Relaxed surfaces of PdSb (P63/mmc)

Miller indices refer to the conventional cell with roughly a = 4.1 Å, c = 5.6 Å. A slab's termination, or an adsorbate's site, needn't be the most stable one. Unless it was free, the lattice is the bulk crystal's, which may come from another functional.

A (10-10) slab (16 Pd and 16 Sb atoms), relaxed in r2SCAN:
32
Lattice="5.6407 0 0 0 8.2193 0 0 0 27.3298" pbc="T T F"
Sb 3.935 0.004 7.276
Sb 4.526 4.114 7.276
Pd 5.612 1.801 8.445
Pd 2.848 5.911 8.445
Pd 2.858 2.316 8.476
Pd 5.603 6.426 8.476
Sb 1.671 0.003 9.399
Sb 1.149 4.113 9.399
Sb 4.258 2.053 10.751
Sb 4.203 6.163 10.751
Pd 2.832 0.014 11.898
Pd 2.798 4.09 11.868
Pd 5.629 4.124 11.898
Pd 0.022 8.199 11.868
Sb 1.402 2.05 13.052
Sb 1.418 6.159 13.052
Sb 4.223 0.007 14.24
Sb 4.238 4.116 14.24
Pd 0.012 2.042 15.394
Pd 2.843 2.076 15.424
Pd 2.808 6.152 15.394
Pd 5.618 6.186 15.424
Sb 1.437 0.003 16.541
Sb 1.382 4.113 16.541
Sb 4.492 2.053 17.894
Sb 3.969 6.162 17.894
Pd 2.792 0.255 18.848
Pd 2.782 3.85 18.816
Pd 0.028 4.365 18.848
Pd 0.038 7.96 18.816
Sb 1.115 2.052 20.016
Sb 1.705 6.162 20.016

A (20-21) slab (28 Pd and 28 Sb atoms), relaxed in r2SCAN with the first 18 atoms held:
56
Lattice="8.2193 0 0 2.0548 11.8296 0 0 0 26.1595" pbc="T T F"
Pd 2.055 1.619 11.383
Pd 6.164 1.619 11.383
Sb 2.055 11.747 12.09
Sb 6.164 11.747 12.09
Pd 2.055 4.309 12.231
Pd 6.164 4.309 12.231
Sb 4.11 8.7 12.373
Sb 8.219 8.7 12.373
Pd 2.055 6.998 13.08
Pd 6.164 6.998 13.08
Sb 4.11 5.297 13.787
Sb 8.219 5.297 13.787
Pd 2.055 9.688 13.928
Pd 6.164 9.688 13.928
Sb 2.055 2.25 14.07
Sb 6.164 2.25 14.07
Pd 4.11 0.548 14.777
Pd 8.219 0.548 14.777
Sb 1.95 3.85 7.434
Sb 6.086 4.807 7.438
Sb 6.023 0.513 8.12
Pd 7.573 2.754 8.141
Pd 4.6 2.68 8.218
Sb 2.387 1.124 8.572
Pd 3.812 5.27 8.867
Pd 8.399 5.303 8.872
Sb 2.051 9.556 9.008
Sb 6.168 9.641 9.013
Pd 8.265 0.424 9.456
Pd 4.118 7.971 9.824
Pd 8.155 7.988 9.82
Sb 6.133 6.241 10.187
Sb 2.017 6.403 10.415
Pd 4.176 10.685 10.572
Pd 8.168 10.713 10.554
Sb 4.098 3.266 10.725
Sb 8.214 3.266 10.662
Sb 4.121 10.731 15.435
Sb 8.224 10.73 15.498
Pd 4.043 3.311 15.587
Pd 8.27 3.283 15.606
Sb 6.202 7.594 15.745
Sb 2.086 7.756 15.973
Pd 4.101 6.026 16.336
Pd 8.283 6.009 16.34
Pd 6.119 1.743 16.704
Sb 2.052 4.356 17.147
Sb 6.169 4.441 17.152
Pd 4.407 8.727 17.293
Pd 8.039 8.694 17.287
Sb 3.777 1.043 17.587
Pd 3.619 11.316 17.942
Sb 8.361 1.655 18.039
Pd 8.865 11.242 18.019
Sb 2.133 9.189 18.722
Sb 6.269 10.147 18.725

A (10-11) slab (20 Pd and 20 Sb atoms), relaxed in r2SCAN:
40
Lattice="4.1096 0 0 0 13.3394 0 0 0 29.3299" pbc="T T F"
Sb 0 10.163 8.23
Pd 0 12.716 8.22
Sb 2.055 4.119 8.471
Sb 0 6.892 8.721
Pd 0 2.298 8.815
Sb 2.055 0.685 8.958
Pd 2.055 8.596 9.002
Pd 2.055 11.354 9.886
Pd 0 4.649 10.275
Sb 0 2.273 11.543
Pd 0 7.259 11.468
Sb 2.055 9.114 11.511
Pd 2.055 0.442 11.637
Sb 0 11.921 11.723
Sb 2.055 5.376 11.892
Pd 0 9.546 13.227
Pd 2.055 2.837 13.257
Sb 0 7.068 14.342
Sb 2.055 0.335 14.363
Pd 2.055 5.257 14.665
Pd 0 11.926 14.665
Sb 0 3.445 14.987
Sb 2.055 10.178 14.967
Pd 0 0.967 16.102
Pd 2.055 7.676 16.073
Sb 2.055 5.138 17.438
Sb 0 11.932 17.607
Pd 2.055 10.072 17.693
Sb 2.055 1.399 17.819
Sb 0 8.24 17.786
Pd 0 3.254 17.862
Pd 0 5.864 19.054
Pd 2.055 12.498 19.444
Pd 2.055 1.917 20.328
Sb 2.055 9.828 20.372
Pd 0 8.216 20.515
Sb 0 3.622 20.609
Sb 2.055 6.394 20.859
Sb 0 0.35 21.1
Pd 0 11.137 21.11

A (11-20) slab (14 Pd and 14 Sb atoms), relaxed in r2SCAN:
28
Lattice="5.6407 0 0 0 7.1181 0 0 0 26.6089" pbc="T T F"
Sb 4.231 2.289 7.138
Sb 1.41 4.829 7.138
Pd 0 0 7.428
Pd 2.82 0 7.428
Pd 0 3.559 9.147
Pd 2.82 3.559 9.147
Sb 1.41 1.239 9.236
Sb 4.231 5.879 9.236
Sb 4.231 2.386 11.241
Sb 1.41 4.732 11.241
Pd 0 0 11.289
Pd 2.82 0 11.289
Sb 1.41 1.207 13.304
Pd 0 3.559 13.304
Pd 2.82 3.559 13.304
Sb 4.231 5.911 13.304
Pd 0 0 15.32
Pd 2.82 0 15.32
Sb 4.231 2.386 15.368
Sb 1.41 4.732 15.368
Sb 1.41 1.239 17.373
Sb 4.231 5.879 17.373
Pd 0 3.559 17.462
Pd 2.82 3.559 17.462
Pd 0 0 19.181
Pd 2.82 0 19.181
Sb 4.231 2.289 19.471
Sb 1.41 4.829 19.471
